Relaxed structures: Pnma YAlO3(001) on Cmc21 Gd3GaO6(110)

1 cell of YAlO3(001) on 1 of Gd3GaO6(110), with [100] along [001]; the film is strained by +2.6% and −3.0% in the plane and +0.4% along its normal. The learned potential PET-MAD placed the film on the substrate, for up to three pairs of terminations. DFT then relaxed up to 6 Å on each side of the interface, with the rest of the substrate held and the rest of the film rigid, and the same atoms of each slab alone.

The interface (14 Al, 6 Ga, 18 Gd, 78 O and 14 Y atoms), relaxed in r2SCAN+rVV10:
130
Lattice="5.4484 0 0 0 7.1407 0 0 0 51.2" pbc="T T F"
O 1.18 6.855 6.594
O 1.304 2.862 6.845
Gd 0.459 4.82 6.872
Ga 0.491 1.279 7.325
O 4.146 1.398 7.644
O 4.213 4.799 8.115
Gd 2.949 6.745 8.22
O 1.555 4.996 8.68
Gd 2.767 3.044 8.75
O 1.464 1.11 8.996
O 4.154 6.877 10.102
Gd 0.008 4.856 10.282
O 4.22 2.964 10.485
O 1.492 3.222 10.772
Gd 0.26 1.367 10.883
O 1.312 6.468 11.493
Ga 3.138 6.652 11.631
O 4.097 5.167 12.241
Gd 2.968 3.183 12.362
O 3.892 0.855 12.702
O 1.168 1.53 13.241
Gd 0.243 6.341 13.581
O 1.372 4.358 13.702
Ga 0.413 2.873 14.312
O 4.043 3.081 14.479
Gd 2.968 1.04 15.049
O 4.209 6.309 15.231
O 1.485 6.579 15.447
Gd 2.716 4.657 15.736
O 1.372 2.607 15.896
O 4.097 1.363 17.009
Gd 5.44 6.453 17.169
O 4.209 4.531 17.458
O 1.485 4.802 17.674
Gd 0.243 2.929 17.857
O 1.318 0.888 18.427
Ga 3.138 1.097 18.593
O 4.097 6.752 19.204
Gd 2.968 4.769 19.325
O 3.892 2.44 19.665
O 1.168 3.115 20.203
Gd 0.243 0.786 20.543
O 1.372 5.944 20.664
Ga 0.419 4.449 21.257
O 4.054 4.652 21.456
Gd 2.98 2.644 22.108
O 4.228 0.796 22.21
O 1.484 1.041 22.414
Gd 2.73 6.269 22.63
O 1.361 4.164 22.832
Gd 0.02 0.913 24.169
O 4.039 2.838 24.202
O 4.243 6.121 24.319
O 1.469 6.349 24.523
Gd 0.262 4.452 24.794
O 1.349 2.488 25.443
Ga 3.168 2.634 25.901
Gd 2.922 6.271 26.093
O 4.207 1.068 26.471
O 4.162 4.256 26.619
O 1.51 4.723 27.119
O 1.564 0.467 27.405
Y 0.49 2.501 27.694
O 2.792 2.606 27.927
Al 3.138 4.328 28.308
Y 0.253 6.112 28.33
Al 3.102 0.884 28.4
O 3.455 6.174 28.484
O 4.828 1.153 29.249
O 4.857 4.024 29.254
O 2.185 4.224 29.876
O 2.204 1.03 29.973
O 0.608 6.175 30.464
Y 3.582 2.627 30.83
Al 0.547 4.351 30.841
Al 0.538 0.847 30.861
Y 2.916 6.176 30.984
O 0.4 2.602 31.317
O 4.375 0.514 31.932
O 4.372 4.688 31.926
O 1.631 0.489 32.446
O 1.644 4.701 32.419
O 3.126 2.598 33.03
Y 0.204 6.168 33.417
Al 3.254 0.813 33.473
Y 0.855 2.598 33.53
Al 3.253 4.383 33.474
O 3.381 6.168 33.916
O 4.863 1.13 34.533
O 4.862 4.066 34.534
O 2.139 1.13 35.007
O 2.138 4.065 35.007
O 0.657 6.168 35.624
Y 3.579 2.598 36.01
Al 0.529 0.813 36.067
Al 0.529 4.383 36.067
Y 2.928 6.168 36.124
O 0.402 2.598 36.51
O 4.369 0.495 37.128
O 4.369 4.701 37.127
O 1.645 0.495 37.6
O 1.644 4.701 37.601
O 3.126 2.598 38.218
Y 0.204 6.168 38.604
Al 3.254 0.813 38.66
Y 0.855 2.598 38.718
Al 3.253 4.383 38.661
O 3.381 6.168 39.104
O 4.869 1.135 39.703
O 4.868 4.061 39.703
O 2.135 1.142 40.183
O 2.135 4.053 40.183
O 0.683 6.169 40.822
Y 3.56 2.597 41.194
Al 0.546 0.815 41.255
Al 0.546 4.382 41.254
Y 2.923 6.168 41.35
O 0.376 2.598 41.692
O 4.369 0.537 42.235
O 4.37 4.658 42.234
O 1.712 0.552 42.796
O 1.711 4.643 42.797
Al 3.476 0.777 43.819
O 3.042 2.598 43.798
Al 3.477 4.418 43.819
Y 0.744 2.601 43.89
Y 0.328 6.17 43.907
O 3.273 6.168 44.252
O 5.065 0.947 44.735
O 5.066 4.25 44.736

The strained slab of Pnma YAlO3(001) alone (14 Al, 42 O and 14 Y atoms), relaxed in r2SCAN+rVV10:
70
Lattice="5.4484 0 0 0 7.1407 0 0 0 30.72" pbc="T T F"
O 1.352 0.745 6.686
O 1.352 4.452 6.686
O 3.435 2.598 7.007
Y 0.262 2.599 7.232
Al 2.918 0.882 7.578
Al 2.918 4.315 7.578
Y 0.25 6.169 7.564
O 3.399 6.169 7.566
O 4.789 1.06 8.64
O 4.789 4.136 8.64
O 2.175 1.08 9.198
O 2.175 4.116 9.198
O 0.693 6.169 9.723
Y 3.591 2.598 10.13
Al 0.545 0.828 10.161
Al 0.545 4.369 10.161
Y 2.97 6.169 10.235
O 0.393 2.598 10.616
O 4.395 0.487 11.247
O 4.395 4.71 11.247
O 1.664 0.491 11.716
O 1.663 4.706 11.716
O 3.145 2.599 12.334
Y 0.223 6.169 12.72
Al 3.272 0.813 12.776
Y 0.874 2.598 12.834
Al 3.272 4.384 12.777
O 3.4 6.169 13.22
O 4.882 1.131 13.837
O 4.881 4.066 13.838
O 2.157 1.131 14.31
O 2.157 4.066 14.31
O 0.676 6.168 14.928
Y 3.598 2.598 15.314
Al 0.548 0.813 15.371
Al 0.548 4.383 15.371
Y 2.947 6.168 15.428
O 0.421 2.598 15.814
O 4.388 0.495 16.432
O 4.388 4.702 16.431
O 1.664 0.495 16.903
O 1.663 4.701 16.905
O 3.145 2.599 17.521
Y 0.223 6.169 17.908
Al 3.272 0.813 17.964
Y 0.874 2.598 18.021
Al 3.272 4.384 17.965
O 3.4 6.169 18.407
O 4.888 1.135 19.007
O 4.887 4.061 19.007
O 2.153 1.142 19.487
O 2.153 4.053 19.487
O 0.701 6.169 20.125
Y 3.579 2.598 20.498
Al 0.565 0.815 20.558
Al 0.564 4.382 20.557
Y 2.942 6.168 20.653
O 0.395 2.599 20.995
O 4.388 0.537 21.539
O 4.389 4.658 21.538
O 1.731 0.552 22.1
O 1.729 4.644 22.101
Al 3.495 0.778 23.123
O 3.06 2.598 23.101
Al 3.496 4.418 23.123
Y 0.763 2.601 23.194
Y 0.347 6.17 23.211
O 3.292 6.169 23.556
O 5.084 0.947 24.039
O 5.084 4.251 24.04

The interface (14 Al, 6 Ga, 18 Gd, 78 O and 14 Y atoms), relaxed in r2SCAN+rVV10:
130
Lattice="5.4484 0 0 0 7.1407 0 0 0 51.84" pbc="T T F"
O 1.18 6.855 6.757
O 1.304 2.862 7.008
Gd 0.459 4.82 7.035
Ga 0.491 1.279 7.488
O 4.146 1.398 7.807
O 4.213 4.799 8.278
Gd 2.949 6.745 8.383
O 1.555 4.996 8.842
Gd 2.767 3.044 8.913
O 1.464 1.11 9.159
O 4.154 6.877 10.264
Gd 0.008 4.856 10.445
O 4.22 2.964 10.648
O 1.492 3.222 10.934
Gd 0.26 1.367 11.046
O 1.312 6.468 11.656
Ga 3.138 6.652 11.793
O 4.097 5.167 12.404
Gd 2.968 3.183 12.525
O 3.892 0.855 12.865
O 1.168 1.53 13.403
Gd 0.243 6.341 13.743
O 1.372 4.358 13.864
Ga 0.413 2.873 14.475
O 4.043 3.081 14.642
Gd 2.968 1.04 15.211
O 4.209 6.309 15.394
O 1.485 6.579 15.61
Gd 2.716 4.657 15.899
O 1.372 2.607 16.059
O 4.097 1.363 17.172
Gd 5.44 6.453 17.332
O 4.209 4.531 17.621
O 1.485 4.802 17.837
Gd 0.243 2.929 18.02
O 1.318 0.888 18.589
Ga 3.138 1.097 18.756
O 4.097 6.752 19.367
Gd 2.968 4.769 19.488
O 3.892 2.44 19.828
O 1.168 3.115 20.366
Gd 0.243 0.786 20.706
O 1.372 5.944 20.827
Ga 0.423 4.453 21.425
O 4.058 4.646 21.617
Gd 2.974 2.651 22.285
O 4.226 0.806 22.385
O 1.496 1.01 22.556
Gd 2.74 6.243 22.803
O 1.395 4.2 22.986
Gd 0.062 0.908 24.298
O 4.081 2.918 24.404
O 4.306 6.074 24.489
O 1.508 6.346 24.759
Gd 0.361 4.387 25.036
O 1.367 2.367 25.334
Ga 3.048 2.666 25.964
Gd 3.07 6.399 26.217
O 4.134 1.299 26.763
O 2.468 4.203 26.945
O 5.095 4.451 27.269
O 1.645 0.779 27.608
Y 0.382 2.443 28.294
O 3.292 6.202 28.403
Al 3.559 4.415 28.501
Al 3.246 0.87 28.631
Y 0.858 6.087 28.745
O 3.497 2.638 28.912
O 4.971 0.571 29.541
O 4.85 4.714 29.788
O 2.13 4.663 30.002
O 2.244 0.591 30.187
O 0.72 2.615 30.642
Y 3.617 6.18 31.074
Al 0.594 0.87 31.158
Y 2.996 2.649 31.179
Al 0.567 4.367 31.166
O 0.479 6.205 31.552
O 4.424 1.155 32.193
O 4.437 4.08 32.257
O 1.683 1.172 32.707
O 1.707 4.091 32.66
O 3.175 6.195 33.304
Al 3.303 0.84 33.746
Y 0.253 2.625 33.69
Al 3.302 4.41 33.747
Y 0.904 6.195 33.804
O 3.43 2.625 34.19
O 4.912 0.522 34.807
O 4.911 4.728 34.807
O 2.188 0.522 35.28
O 2.187 4.728 35.28
O 0.706 2.625 35.898
Al 0.578 0.84 36.34
Al 0.578 4.41 36.341
Y 3.628 6.196 36.283
Y 2.977 2.625 36.397
O 0.451 6.196 36.783
O 4.418 1.158 37.401
O 4.418 4.092 37.401
O 1.694 1.158 37.873
O 1.693 4.093 37.875
O 3.175 6.195 38.491
Al 3.303 0.84 38.934
Y 0.253 2.625 38.878
Al 3.302 4.41 38.935
Y 0.904 6.195 38.991
O 3.43 2.625 39.377
O 4.915 0.518 39.978
O 4.897 4.722 40.006
O 2.178 4.751 40.412
O 2.205 0.519 40.514
O 0.722 2.598 41.068
Al 0.564 0.844 41.499
Al 0.585 4.404 41.508
Y 3.03 2.642 41.597
Y 3.588 6.144 41.563
O 0.459 6.22 41.963
O 4.393 1.097 42.56
O 4.532 4.153 42.653
O 1.797 4.057 42.834
O 1.729 1.152 43.281
Al 3.444 0.949 44.148
O 3.144 6.177 44.064
Y 0.248 2.771 44.206
Y 0.63 6.374 44.189
Al 2.769 4.38 44.28
O 3.428 2.771 44.629
O 4.982 0.789 45.115
O 1.211 4.52 45.228

The strained slab of Pnma YAlO3(001) alone (14 Al, 42 O and 14 Y atoms), relaxed in r2SCAN+rVV10:
70
Lattice="5.4484 0 0 0 7.1407 0 0 0 32" pbc="T T F"
O 5.419 4.273 7.123
O 1.647 0.859 7.223
O 3.198 6.021 7.709
Y 0.552 2.416 8.141
Al 3.865 4.415 8.057
Y 0.931 6.027 8.132
Al 3.178 0.708 8.189
O 3.469 2.625 8.275
O 4.89 0.512 9.048
O 4.816 4.746 9.511
O 2.084 4.648 9.68
O 2.226 0.562 9.775
O 0.709 2.579 10.367
Y 3.585 6.158 10.747
Al 0.609 0.819 10.841
Y 3.035 2.663 10.77
Al 0.587 4.396 10.828
O 0.454 6.205 11.261
O 4.415 1.141 11.817
O 4.44 4.054 11.922
O 1.723 4.079 12.323
O 1.709 1.145 12.352
O 3.19 6.176 12.963
Y 0.268 2.606 13.35
Al 3.318 0.821 13.406
Al 3.317 4.391 13.407
Y 0.919 6.177 13.463
O 3.445 2.606 13.849
O 4.927 0.504 14.466
O 4.926 4.709 14.467
O 2.203 0.503 14.94
O 2.202 4.709 14.94
O 0.721 2.607 15.557
Y 3.643 6.177 15.943
Al 0.593 0.821 16
Al 0.593 4.392 16
Y 2.992 2.606 16.057
O 0.466 6.177 16.443
O 4.433 1.139 17.061
O 4.433 4.073 17.06
O 1.709 1.139 17.533
O 1.708 4.074 17.534
O 3.19 6.176 18.151
Y 0.268 2.606 18.537
Al 3.318 0.821 18.593
Al 3.317 4.391 18.594
Y 0.919 6.177 18.651
O 3.445 2.606 19.037
O 4.93 0.499 19.638
O 4.912 4.704 19.666
O 2.193 4.732 20.071
O 2.22 0.5 20.174
O 0.737 2.579 20.727
Al 0.579 0.825 21.159
Al 0.6 4.385 21.168
Y 3.603 6.125 21.222
Y 3.045 2.623 21.257
O 0.474 6.202 21.623
O 4.408 1.078 22.22
O 4.547 4.135 22.313
O 1.812 4.038 22.494
O 1.744 1.133 22.941
O 3.159 6.158 23.724
Al 3.459 0.93 23.808
Y 0.645 6.355 23.848
Y 0.263 2.752 23.866
Al 2.784 4.362 23.94
O 3.443 2.752 24.288
O 4.997 0.77 24.775
O 1.226 4.502 24.888
